Relaxed structures from a DFT study of Mo on Al's site in a stack of amorphous Al2O3 between Mo(110) electrodes with 6.2 more O per nm²

They can include metastable forms and reference structures, such as a clean host or a free molecule. Learned potentials proposed many of the starting structures, and made any amorphous part.

A periodic cell (Al65Mo81O113), relaxed in r2SCAN:
259
Lattice="10.3305 0 0 -0.961 10.8722 0 -0.2995 -0.2662 28.168" pbc="T T T"
Mo 1.653 2.417 0.012
Mo 9.418 2.932 0.028
Mo 6.543 3.797 0.025
Mo 8.837 5.793 0.034
Mo 1.011 7.774 -0.001
Mo 6.927 1.083 0.12
Mo 4.294 1.642 0.111
Mo 1.104 5.247 0.105
Mo 3.467 9.889 0.062
Mo 0.866 10.576 0.11
Mo 3.615 7.215 0.194
Mo -0.412 9.528 2.136
Mo 7.315 10.133 2.137
Mo 2.987 0.675 2.22
Mo 7.99 1.979 2.221
Mo 2.723 3.401 2.17
Mo 7.741 4.751 2.197
Mo 2.477 6.105 2.224
Mo -0.179 6.843 2.233
Mo 7.499 7.485 2.178
Mo 4.888 8.133 2.203
Mo 0.335 1.36 2.26
Mo 5.357 2.688 2.257
Mo 0.052 4.041 2.253
Mo 5.113 5.407 2.255
Mo 2.198 8.838 2.289
Mo 4.667 10.792 2.258
Mo 9.451 0.325 4.43
Mo 6.335 6.452 4.421
Mo 1.043 7.815 4.416
Mo 6.851 0.995 4.474
Mo 4.171 1.681 4.471
Mo 1.53 2.357 4.454
Mo 9.215 3.062 4.465
Mo 6.582 3.705 4.468
Mo 3.932 4.409 4.455
Mo 1.286 5.099 4.455
Mo 8.959 5.772 4.457
Mo 3.696 7.132 4.472
Mo 8.713 8.498 4.454
Mo 6.093 9.168 4.473
Mo 3.463 9.837 4.472
Mo 0.785 10.514 4.462
Mo 7.741 4.722 6.648
Mo -0.382 9.502 6.632
Mo 3 0.642 6.718
Mo 0.323 1.327 6.686
Mo 8.024 1.971 6.721
Mo 5.406 2.656 6.677
Mo 2.708 3.383 6.683
Mo 0.065 4.029 6.698
Mo 5.12 5.39 6.654
Mo 2.481 6.077 6.68
Mo -0.163 6.774 6.692
Mo 7.534 7.486 6.678
Mo 4.919 8.094 6.713
Mo 2.275 8.805 6.686
Mo 7.301 10.173 6.774
Mo 4.69 10.806 6.781
Mo 4.012 4.23 8.824
Mo 8.949 5.782 8.75
Mo 1.073 7.864 8.805
Mo 9.605 0.24 8.923
Mo 4.191 1.614 8.864
Mo 1.589 2.297 8.876
Mo 9.234 3.118 8.866
Mo 6.653 3.587 8.881
Mo 6.301 6.236 8.857
Mo 3.567 9.704 8.935
Mo 0.839 10.453 8.891
Mo 1.336 5.134 9.017
Mo 3.701 7.109 9.007
Mo 8.835 8.45 8.956
Mo 6.091 8.931 8.98
Mo 6.835 1.039 9.151
O 7.238 7.688 10.147
O 2.616 1.048 10.185
O 2.35 3.801 10.237
O -0.396 4.659 10.155
O 4.632 5.718 10.213
O 2.052 6.721 10.216
O 6.971 10.453 10.247
O 4.999 0.354 10.267
O -0.032 2.035 10.268
O 4.526 8.52 10.504
O 6.536 4.283 10.927
Mo 0.079 6.575 10.869
Al 3.686 0.387 11.615
O 7.188 1.552 11.565
Al 5.266 5.197 11.833
Al 2.715 3.287 11.85
Al 7.523 7.338 11.86
Al 8.087 0.092 11.984
Al -0.103 2.199 12.048
Al 7.294 3.183 12.063
O 8.766 6.173 12.084
O 0.379 8.25 12.11
O 3.971 2.089 12.154
O 9.819 0.497 12.312
O 5.852 6.833 12.337
Al 4.561 8.191 12.403
O 7.988 8.976 12.379
O 1.256 10.499 12.377
O 8.988 3.391 12.531
Al -0.459 9.83 12.5
O 3.629 4.662 12.594
O 0.809 5.535 12.626
O 3.668 9.957 12.624
O 3.019 7.365 12.713
Al 1.939 8.845 12.82
O 1.381 2.763 12.884
O 6.028 3.873 13.297
Al 9.538 4.961 13.315
Al 2.393 5.828 13.327
Al 4.666 2.68 13.67
O 6.539 10.59 13.667
Al 7.743 9.371 14.123
Al 4.735 10.476 14.108
O 5.018 8.615 14.166
O 5.576 1.382 14.317
O -0.843 9.67 14.322
O 8.125 5.392 14.399
O 1.702 8.674 14.545
Al 1.7 3.261 14.743
O 0.038 4.121 14.788
O 3.349 2.532 14.858
Al 6.744 4.364 14.91
O 2.211 5.136 14.97
O 7.383 7.966 15.062
O 7.957 3.081 15.422
O -0.218 6.984 15.427
Al 0.142 8.751 15.491
Al 8.378 6.612 15.596
Al 5.593 7.729 15.646
O 3.656 10.51 15.593
O 5.872 5.873 15.653
Al 2.812 9.04 15.868
Al 4.655 1.509 15.973
O 5.533 3.406 16.087
Al 0.777 5.61 16.081
O 0.937 2.351 16.207
Al 9.578 3.203 16.23
O 3.878 7.731 16.348
O 1.355 9.306 16.818
Al 7.088 2.655 16.91
O 6.316 9.137 17.009
O 9.193 9.15 17.01
O 6.144 1.151 17.088
O -0.465 4.743 17.142
Al 5.553 4.974 17.227
O 8.075 6.676 17.322
O 1.693 6.417 17.425
O 3.457 1.406 17.467
O 8.747 2.15 17.577
Al 1.718 1.739 17.652
Al 7.762 8.373 17.687
O 7.098 4.252 17.803
Al 3.544 6.713 17.764
O 3.84 4.834 17.902
Al 5.674 10.523 17.898
Al 0.193 9.595 18.032
O 5.403 6.652 18.112
Al 8.658 5.262 18.483
O 1.139 0.356 18.618
O 4.167 9.932 18.584
Al 4.143 0.511 18.841
O 1.659 3.002 18.923
Al 1.109 6.838 19.061
Al 2.95 4.177 19.241
O 7.55 0.337 19.291
Al 8.468 1.956 19.312
O 2.938 7.594 19.267
O 0.308 8.574 19.441
O -0.544 6.385 19.484
O 7.555 8.217 19.487
Al 6.252 6.872 19.625
O 9.243 3.801 19.7
O 7.441 5.663 19.908
O 2.159 10.364 19.894
O 5.096 1.36 19.977
O 2.027 5.494 20.028
Al 3.37 9.111 20.146
Al 0.424 3.069 20.188
O 9.959 1.441 20.327
O 7.148 2.742 20.284
Al 9.158 7.885 20.379
Al 1.484 -0.128 20.458
O 3.787 3.519 20.647
Al 6.469 0.398 20.787
O 4.908 6.641 20.753
Al 7.729 4.302 20.933
Al 5.443 2.806 21.037
Al 3.138 6.555 20.968
O 4.746 9.646 21.151
O -0.86 9.82 21.283
O 2.592 8.103 21.678
Al 9.487 0.486 21.837
O 1.976 0.811 21.828
O 1.091 3.542 21.794
O 6.096 4.384 21.864
O 6.91 10.566 21.927
O 6.025 1.527 22.208
Al 2.88 3.792 22.205
O 9.063 7.531 22.177
O 8.861 4.706 22.281
O 3.427 5.484 22.413
Al 5.302 5.909 22.42
O 8.905 2.108 22.459
Al 5.863 9.189 22.452
O 6.258 7.482 22.673
Al -0.372 3.46 22.827
Al -0.998 9.148 23.125
Al 2.995 0.879 23.208
Al 7.365 1.925 23.229
O 3.659 2.576 23.22
Al 8.916 6.136 23.281
Al 2.203 8.533 23.34
O -0.143 0.119 23.486
O 2.833 10.167 23.663
O 0.504 8.56 23.871
O 5.347 9.216 24.165
O 7.095 3.297 24.305
O 0.029 5.776 24.279
O 5.144 5.88 24.317
O 7.925 8.976 24.328
O 0.14 3.015 24.41
O 7.604 6.132 24.438
Al 6.602 7.684 24.549
O 7.381 0.837 24.612
O 2.51 7.292 24.598
Al 0.478 1.252 24.741
O 2.206 1.299 24.76
O 2.566 4.31 24.872
Al 4.132 10.264 24.946
Al 3.491 5.852 25.039
Al 6.455 4.794 25.055
Al 3.541 2.658 25.161
Al 0.691 7.253 25.204
Al 7.537 10.498 25.236
O 4.846 1.131 25.284
Al 0.824 4.442 25.353
Al 6.304 2.138 25.492
O 5.125 3.562 25.741
O 9.909 0.423 25.997
O 6.595 7.721 26.448
O 1.191 5.958 26.451
O -0.354 8.073 26.467
O 4.147 9.443 26.497
O 7.047 4.969 26.808
O 4.07 5.879 26.753
O 7.314 2.289 26.946
O 0.37 3.464 26.855
O 6.779 10.39 26.907
O 2.992 2.615 26.96
Mo 8.399 7.901 27.886
Mo 5.897 6.341 27.964
Mo 5.7 8.911 27.977
Mo 9.398 0.236 28.076
Mo 3.846 4.219 28.136

A periodic cell (Al65Mo81O113), relaxed in r2SCAN:
259
Lattice="10.3305 0 0 -0.961 10.8722 0 -0.2995 -0.2662 28.168" pbc="T T T"
Mo 1.656 2.39 0.013
Mo 9.42 2.904 0.033
Mo 6.55 3.771 0.035
Mo 8.839 5.764 0.04
Mo 1.01 7.745 0.005
Mo 6.928 1.056 0.123
Mo 4.299 1.618 0.101
Mo 1.103 5.218 0.108
Mo 3.462 9.856 0.064
Mo 0.869 10.546 0.112
Mo 3.613 7.189 0.192
Mo -0.419 9.494 2.143
Mo 7.307 10.103 2.144
Mo 2.98 0.64 2.228
Mo 7.99 1.95 2.23
Mo 2.724 3.362 2.164
Mo 7.737 4.724 2.203
Mo 2.474 6.076 2.227
Mo -0.179 6.81 2.236
Mo 7.495 7.455 2.19
Mo 4.885 8.103 2.21
Mo 0.33 1.321 2.262
Mo 5.356 2.654 2.255
Mo 0.053 4.004 2.255
Mo 5.109 5.377 2.255
Mo 2.192 8.805 2.298
Mo 4.663 10.761 2.261
Mo 3.94 4.374 4.45
Mo 1.288 5.066 4.45
Mo 6.329 6.427 4.439
Mo 1.034 7.792 4.421
Mo 9.45 0.288 4.451
Mo 6.844 0.961 4.481
Mo 4.172 1.645 4.473
Mo 1.532 2.328 4.463
Mo 9.215 3.023 4.463
Mo 6.578 3.673 4.472
Mo 8.962 5.736 4.464
Mo 3.692 7.101 4.473
Mo 8.711 8.47 4.451
Mo 6.093 9.143 4.49
Mo 3.46 9.802 4.478
Mo 0.78 10.488 4.473
Mo 7.753 4.684 6.649
Mo 2.494 6.027 6.644
Mo 3 0.613 6.717
Mo 0.328 1.287 6.72
Mo 8.015 1.943 6.732
Mo 5.405 2.638 6.681
Mo 2.718 3.334 6.662
Mo 0.07 3.989 6.697
Mo 5.121 5.358 6.656
Mo -0.175 6.739 6.653
Mo 7.511 7.434 6.686
Mo 2.262 8.77 6.686
Mo -0.385 9.47 6.7
Mo 4.9 8.057 6.761
Mo 7.296 10.124 6.789
Mo 4.687 10.781 6.784
Mo 8.983 5.78 8.742
Mo 4.152 1.591 8.831
Mo 3.984 4.275 8.832
Mo 1.177 7.679 8.814
Mo 1.553 2.224 8.879
Mo 9.237 3.067 8.879
Mo 6.64 3.623 8.852
Mo 1.344 5.017 8.891
Mo 6.38 6.266 8.862
Mo 3.51 9.666 8.941
Mo 3.701 7.112 8.984
Mo 9.002 8.429 9.016
Mo 6.254 9.028 8.989
Mo 0.878 10.319 8.97
Mo 9.472 0.326 9.053
Mo 6.834 1.021 9.157
O -0.296 4.693 10.119
O 4.999 0.352 10.225
O 2.622 1.061 10.186
O 2.343 3.769 10.214
O 4.58 5.738 10.221
O 7.274 7.7 10.154
O -0.023 2.009 10.304
O -0.719 9.988 10.343
O 4.533 8.503 10.427
O 6.877 10.495 10.35
O 6.525 4.338 10.902
Mo 0.144 6.618 10.854
Al 3.703 0.396 11.603
O 7.131 1.616 11.61
Al 2.712 3.297 11.841
Al 5.25 5.229 11.828
Al 7.523 7.357 11.875
Al 8.038 0.181 12.072
O 3.974 2.102 12.143
Al -0.113 2.226 12.097
Al 7.292 3.255 12.052
O 8.761 6.178 12.055
O 0.382 8.211 12.088
Al -0.504 9.854 12.242
O 5.84 6.86 12.32
O 1.278 10.477 12.322
O 9.75 0.578 12.429
Al 4.555 8.219 12.373
O 7.966 8.994 12.371
O 8.989 3.447 12.508
O 3.624 4.674 12.584
O 0.827 5.556 12.616
O 3.007 7.368 12.605
O 3.713 9.977 12.587
Al 1.912 8.841 12.788
O 1.388 2.787 12.889
O 6.025 3.911 13.289
Al 9.546 5.006 13.3
Al 2.403 5.852 13.319
Al 4.675 2.693 13.656
O 6.533 10.588 13.727
Al 7.808 9.402 14.106
Al 4.732 10.478 14.112
O 4.969 8.607 14.158
O -0.786 9.665 14.239
O 5.574 1.393 14.311
O 8.129 5.421 14.386
O 1.749 8.626 14.512
Al 1.711 3.287 14.741
O 0.047 4.15 14.781
O 3.359 2.558 14.85
Al 6.75 4.392 14.904
O 2.222 5.166 14.964
O 7.384 7.995 15.033
O 7.965 3.11 15.414
O -0.214 6.998 15.41
Al 0.167 8.76 15.414
Al 8.379 6.647 15.581
Al 5.6 7.753 15.627
O 3.649 10.522 15.588
O 5.882 5.896 15.653
Al 2.826 9.036 15.847
Al 4.658 1.525 15.963
O 5.543 3.427 16.081
Al 0.781 5.632 16.073
O 0.948 2.378 16.205
Al 9.587 3.228 16.223
O 3.891 7.741 16.356
O 1.345 9.318 16.767
Al 7.094 2.675 16.9
O 6.312 9.14 16.996
O 9.172 9.17 16.985
O 6.151 1.166 17.078
O -0.454 4.764 17.141
Al 5.561 4.989 17.224
O 8.078 6.692 17.31
O 1.698 6.439 17.422
O 3.467 1.421 17.46
Al 1.727 1.75 17.647
O 8.752 2.169 17.568
Al 7.758 8.385 17.681
O 7.105 4.268 17.805
Al 3.551 6.72 17.76
O 3.84 4.842 17.895
Al 5.685 10.534 17.88
Al 0.179 9.616 17.978
O 5.405 6.655 18.122
Al 8.67 5.288 18.477
O 1.154 0.361 18.607
O 4.186 9.938 18.573
Al 4.161 0.522 18.827
O 1.664 3.009 18.919
Al 1.125 6.863 19.058
Al 2.952 4.186 19.235
O 7.554 0.34 19.281
Al 8.466 1.958 19.299
O 2.94 7.603 19.265
O 0.312 8.658 19.447
O -0.535 6.449 19.467
O 7.548 8.234 19.484
Al 6.257 6.88 19.628
O 9.26 3.833 19.698
O 7.46 5.684 19.912
O 2.199 10.372 19.887
O 5.114 1.368 19.965
O 2.029 5.503 20.027
Al 3.397 9.116 20.127
Al 0.424 3.057 20.176
O 9.933 1.448 20.314
O 7.163 2.755 20.274
Al 9.15 7.928 20.387
Al 0.543 10.627 20.429
O 3.797 3.523 20.638
Al 6.477 0.396 20.781
O 4.909 6.648 20.757
Al 7.748 4.312 20.922
Al 5.46 2.813 21.022
Al 3.139 6.555 20.973
O 4.755 9.644 21.15
O -0.894 9.788 21.283
O 2.586 8.101 21.679
Al 9.499 0.48 21.825
O 1.944 0.721 21.817
O 1.101 3.518 21.787
O 6.108 4.389 21.856
O 6.91 10.569 21.93
O 6.033 1.533 22.198
Al 2.887 3.782 22.192
O 9.061 7.52 22.185
O 8.871 4.697 22.285
O 3.431 5.475 22.415
Al 5.308 5.906 22.418
O 8.915 2.096 22.467
Al 5.866 9.189 22.456
O 6.259 7.48 22.68
Al -0.362 3.447 22.822
Al -1.007 9.134 23.134
Al 2.966 0.85 23.19
Al 7.37 1.915 23.227
O 3.638 2.546 23.206
Al 8.919 6.125 23.285
Al 2.198 8.523 23.342
O -0.154 0.102 23.49
O 2.83 10.155 23.667
O 0.5 8.55 23.879
O 5.347 9.211 24.171
O 7.089 3.284 24.307
O 0.029 5.766 24.289
O 5.146 5.867 24.317
O 7.922 8.962 24.341
O 0.141 3.006 24.41
O 7.605 6.119 24.442
O 7.374 0.828 24.614
O 2.508 7.279 24.601
Al 6.601 7.671 24.552
Al 0.467 1.24 24.74
O 2.195 1.277 24.753
O 2.566 4.293 24.874
Al 4.126 10.254 24.947
Al 3.491 5.835 25.032
Al 6.455 4.782 25.055
Al 3.532 2.632 25.151
Al 0.692 7.241 25.209
Al 7.528 10.487 25.237
O 4.84 1.118 25.299
Al 0.824 4.427 25.355
Al 6.301 2.126 25.493
O 5.116 3.548 25.744
O 9.897 0.418 26.001
O 1.192 5.943 26.462
O 6.59 7.697 26.455
O -0.351 8.06 26.477
O 4.145 9.437 26.502
O 7.046 4.945 26.813
O 4.069 5.861 26.751
O 7.312 2.264 26.95
O 0.374 3.441 26.857
O 6.776 10.363 26.912
O 2.987 2.587 26.956
Mo 8.398 7.876 27.895
Mo 5.893 6.316 27.967
Mo 5.695 8.883 27.98
Mo 9.4 0.21 28.079
Mo 3.863 4.19 28.119

A periodic cell (Al65Mo81O113), relaxed in r2SCAN:
259
Lattice="10.3305 0 0 -0.961 10.8722 0 -0.2995 -0.2662 28.168" pbc="T T T"
Mo 1.674 2.4 0.001
Mo 9.44 2.913 0.022
Mo 6.57 3.79 0.028
Mo 8.854 5.777 0.02
Mo 6.947 1.069 0.115
Mo 4.32 1.63 0.097
Mo 1.128 5.234 0.097
Mo 3.485 9.868 0.056
Mo 0.892 10.562 0.106
Mo 3.631 7.2 0.186
Mo -0.391 9.505 2.131
Mo 7.338 10.111 2.127
Mo 3.006 0.656 2.208
Mo 8.016 1.957 2.217
Mo 5.379 2.665 2.249
Mo 2.745 3.383 2.158
Mo 0.077 4.021 2.243
Mo 7.767 4.728 2.191
Mo 5.137 5.392 2.247
Mo 2.5 6.086 2.217
Mo -0.155 6.821 2.223
Mo 7.523 7.463 2.173
Mo 4.913 8.111 2.195
Mo 4.69 10.771 2.249
Mo 0.359 1.338 2.25
Mo 2.221 8.815 2.285
Mo 9.482 0.294 4.426
Mo 1.555 2.335 4.447
Mo 9.243 3.032 4.449
Mo 3.959 4.388 4.441
Mo 1.313 5.074 4.445
Mo 8.985 5.749 4.45
Mo 6.362 6.428 4.409
Mo 1.067 7.792 4.412
Mo 8.741 8.473 4.445
Mo 6.877 0.968 4.461
Mo 4.199 1.659 4.457
Mo 6.607 3.686 4.459
Mo 3.728 7.112 4.467
Mo 6.124 9.146 4.473
Mo 3.489 9.812 4.454
Mo 0.813 10.492 4.452
Mo 7.772 4.682 6.624
Mo 3.018 0.611 6.704
Mo 0.356 1.296 6.677
Mo 8.053 1.946 6.698
Mo 5.421 2.637 6.652
Mo 2.732 3.358 6.674
Mo 0.094 4.006 6.683
Mo 5.145 5.364 6.651
Mo 2.518 6.051 6.664
Mo -0.135 6.753 6.675
Mo 7.564 7.442 6.684
Mo 4.955 8.064 6.719
Mo 2.316 8.783 6.669
Mo -0.36 9.466 6.651
Mo 7.351 10.129 6.761
Mo 4.723 10.793 6.771
Mo 8.985 5.737 8.738
Mo 4.197 1.608 8.83
Mo 9.25 3.07 8.847
Mo 4.054 4.203 8.824
Mo 6.346 6.195 8.827
Mo 1.139 7.839 8.772
Mo 9.578 0.237 8.926
Mo 1.607 2.261 8.866
Mo 6.69 3.563 8.881
Mo 3.612 9.668 8.932
Mo 0.894 10.421 8.871
Mo 6.835 0.948 9.011
Mo 1.388 5.092 8.965
Mo 3.718 7.095 9.033
Mo 8.955 8.447 9.046
Mo 6.158 8.969 8.982
O -0.311 4.583 10.143
O 7.257 7.643 10.08
O 5.042 0.359 10.229
O 2.616 1.016 10.211
O 2.373 3.775 10.22
O 4.669 5.694 10.208
O 2.008 6.676 10.25
O 6.988 10.539 10.24
O -0.035 1.975 10.259
O 4.622 8.531 10.538
Mo -0.014 6.519 10.79
O 6.489 4.12 10.927
O 9.414 8.417 11.447
Al 3.77 0.392 11.542
O 7.088 1.466 11.807
Al 2.692 3.272 11.84
Al 5.305 5.142 11.823
Al 7.656 7.431 11.797
Al -0.154 2.154 12.031
O 8.711 6.056 12.016
Al 7.986 0.017 12.082
Al 7.264 3.112 12.129
O 3.924 2.06 12.187
O 1.318 10.121 12.174
O 9.792 0.415 12.285
O 5.972 6.702 12.334
Al 4.913 8.152 12.413
O 7.055 9.004 12.44
Al -0.435 9.841 12.377
O 8.975 3.361 12.538
O 3.603 4.656 12.572
O 0.785 5.697 12.667
O 3.194 7.428 12.734
O 3.769 10.146 12.712
O 1.337 2.751 12.86
Al 2.405 8.994 12.999
O 5.993 3.886 13.319
Al 9.517 4.963 13.296
Al 2.428 5.885 13.298
Al 4.628 2.698 13.682
O 7.594 -0.078 13.99
O -0.926 9.439 14.098
O 5.061 8.676 14.225
Al 7.58 9.341 14.16
Al 4.829 10.582 14.234
O 5.549 1.464 14.41
O 8.115 5.409 14.398
O 1.705 8.689 14.535
Al 1.672 3.294 14.727
O 0.023 4.14 14.773
O 3.306 2.568 14.866
Al 6.714 4.396 14.915
O 2.202 5.17 14.941
O 7.372 7.95 15.158
O 7.924 3.12 15.436
O -0.221 6.988 15.43
Al 0.089 8.746 15.436
Al 8.383 6.591 15.626
O 3.634 10.542 15.632
O 5.845 5.881 15.673
Al 5.574 7.74 15.712
Al 2.792 9.076 15.93
Al 4.63 1.582 16.021
O 5.498 3.43 16.139
Al 0.777 5.621 16.07
O 0.909 2.369 16.193
Al 9.552 3.221 16.223
O 3.842 7.747 16.365
O 1.287 9.343 16.769
Al 7.069 2.677 16.927
O 9.146 9.201 16.93
O 6.269 9.15 17.038
O 6.115 1.181 17.13
O -0.479 4.76 17.131
Al 5.539 4.983 17.249
O 1.68 6.423 17.422
O 8.091 6.687 17.352
O 3.426 1.446 17.488
Al 1.684 1.771 17.645
O 8.731 2.164 17.578
Al 7.743 8.39 17.659
O 7.091 4.274 17.822
Al 3.523 6.719 17.779
O 3.827 4.853 17.925
Al 5.641 10.545 17.92
Al 0.134 9.621 17.995
O 5.393 6.678 18.105
Al 8.649 5.268 18.499
O 1.099 0.378 18.586
O 4.122 9.954 18.586
Al 4.106 0.534 18.857
O 1.635 3.021 18.927
Al 1.083 6.843 19.053
O 7.534 0.348 19.304
Al 8.454 1.97 19.317
Al 2.934 4.187 19.255
O 2.911 7.612 19.265
O 0.255 8.558 19.363
O -0.549 6.361 19.519
O 7.55 8.233 19.47
Al 6.243 6.893 19.624
O 9.222 3.793 19.701
O 7.425 5.68 19.922
O 2.102 10.377 19.885
O 5.066 1.36 20.003
O 2.014 5.507 20.028
Al 0.411 3.088 20.2
Al 3.327 9.131 20.152
O -0.359 1.439 20.329
O 7.124 2.748 20.287
Al 1.434 -0.051 20.442
Al 9.145 7.887 20.365
O 3.767 3.527 20.657
O 4.891 6.648 20.743
Al 6.452 0.405 20.797
Al 7.699 4.309 20.94
Al 3.121 6.568 20.966
Al 5.418 2.808 21.058
O 4.724 9.652 21.145
O -0.859 9.827 21.264
O 2.57 8.116 21.672
Al 9.472 0.482 21.838
O 1.965 0.853 21.82
O 1.075 3.564 21.802
O 6.074 4.388 21.871
O 6.897 10.562 21.924
O 6.02 1.527 22.218
Al 2.864 3.805 22.221
O 9.057 7.538 22.166
O 8.842 4.706 22.278
O 8.898 2.107 22.449
O 3.415 5.5 22.412
Al 5.288 5.918 22.415
Al 5.847 9.186 22.443
O 6.254 7.482 22.656
Al -0.39 3.465 22.833
Al -1.002 9.146 23.117
Al 2.991 0.888 23.195
Al 7.364 1.919 23.233
O 3.667 2.579 23.208
Al 8.912 6.141 23.27
Al 2.194 8.54 23.339
O -0.144 0.115 23.475
O 2.826 10.174 23.653
O 0.496 8.557 23.867
O 5.333 9.207 24.153
O 7.106 3.293 24.304
O 0.026 5.769 24.265
O 5.143 5.89 24.31
O 7.918 8.974 24.317
O 0.13 3.01 24.408
O 7.6 6.132 24.425
Al 6.594 7.68 24.54
O 7.38 0.828 24.611
O 2.507 7.295 24.591
Al 0.478 1.249 24.733
O 2.206 1.305 24.747
O 2.565 4.306 24.846
Al 4.129 10.264 24.938
Al 6.455 4.792 25.044
Al 3.487 5.852 25.034
Al 3.547 2.656 25.15
Al 0.691 7.243 25.195
Al 7.538 10.49 25.234
O 4.847 1.13 25.278
Al 0.825 4.435 25.345
Al 6.306 2.137 25.493
O 5.125 3.563 25.715
O 9.914 0.413 25.985
O 1.201 5.945 26.433
O 6.601 7.711 26.438
O -0.345 8.06 26.461
O 4.157 9.442 26.487
O 4.077 5.865 26.743
O 0.389 3.451 26.848
O 7.057 4.955 26.796
O 7.325 2.279 26.94
O 3.009 2.606 26.948
O 6.793 10.376 26.904
Mo 8.413 7.882 27.881
Mo 5.909 6.326 27.953
Mo 5.713 8.896 27.97
Mo 9.42 0.219 28.067
Mo 3.873 4.199 28.124
Mo 0.729 7.492 28.158
